Relaxed crystal structures

Cs2NiCl5 (P4/mmm), relaxed in r2SCAN+U+rVV10:
{"group": "P4/mmm", "cell": {"a": 7.019, "c": 5.051}, "sites": [["Cs", "2e", 0, 0.5, 0.5], ["Ni", "1a", 0, 0, 0], ["Cl", "1b", 0, 0, 0.5], ["Cl", "4j", 0.2267, 0.2267, 0]]}

K2NiCl5 (P4/mmm), relaxed in r2SCAN+U+rVV10:
{"group": "P4/mmm", "cell": {"a": 6.634, "c": 4.796}, "sites": [["K", "2e", 0, 0.5, 0.5], ["Ni", "1a", 0, 0, 0], ["Cl", "1b", 0, 0, 0.5], ["Cl", "4j", 0.2403, 0.2403, 0]]}

LiNiWCl6 (P2221), relaxed in r2SCAN+U+rVV10:
{"group": "P222_1", "cell": {"a": 6.099, "b": 10.709, "c": 5.984}, "sites": [["Li", "2d", 0.5, 0.139, 0.25], ["Ni", "2c", 0, 0.9962, 0.25], ["W", "2d", 0.5, 0.5023, 0.25], ["Cl", "2a", 0.3124, 0, 0], ["Cl", "4e", 0.8425, 0.1528, 0.009], ["Cl", "2b", 0.8187, 0.5, 0], ["Cl", "4e", 0.3353, 0.3427, 0.0044]]}

LiNiWCl6 (P2221), relaxed in r2SCAN+U+rVV10:
{"group": "P222_1", "cell": {"a": 6.067, "b": 10.643, "c": 6.215}, "sites": [["Li", "2d", 0.5, 0.1365, 0.25], ["Ni", "2c", 0, 0.9954, 0.25], ["W", "2d", 0.5, 0.5036, 0.25], ["Cl", "2a", 0.3106, 0, 0], ["Cl", "4e", 0.8436, 0.1515, 0.012], ["Cl", "2b", 0.8143, 0.5, 0], ["Cl", "4e", 0.3373, 0.3445, 0.0065]]}

LiNiMoCl6 (P2221), relaxed in r2SCAN+U+rVV10:
{"group": "P222_1", "cell": {"a": 6.095, "b": 10.703, "c": 6.021}, "sites": [["Li", "2d", 0.5, 0.1387, 0.25], ["Ni", "2c", 0, 0.9961, 0.25], ["Mo", "2d", 0.5, 0.5025, 0.25], ["Cl", "2a", 0.3122, 0, 0], ["Cl", "4e", 0.8428, 0.1525, 0.0094], ["Cl", "2b", 0.8178, 0.5, 0], ["Cl", "4e", 0.3356, 0.3429, 0.0052]]}

NaNiWCl6 (P2221), relaxed in r2SCAN+U+rVV10:
{"group": "P222_1", "cell": {"a": 6.373, "b": 11.114, "c": 6.06}, "sites": [["Na", "2d", 0.5, 0.1527, 0.25], ["Ni", "2c", 0, 0.9984, 0.25], ["W", "2d", 0.5, 0.5015, 0.25], ["Cl", "2a", 0.2947, 0, 0], ["Cl", "4e", 0.8557, 0.149, 0.0021], ["Cl", "2b", 0.8038, 0.5, 0], ["Cl", "4e", 0.3369, 0.3512, 0.0019]]}
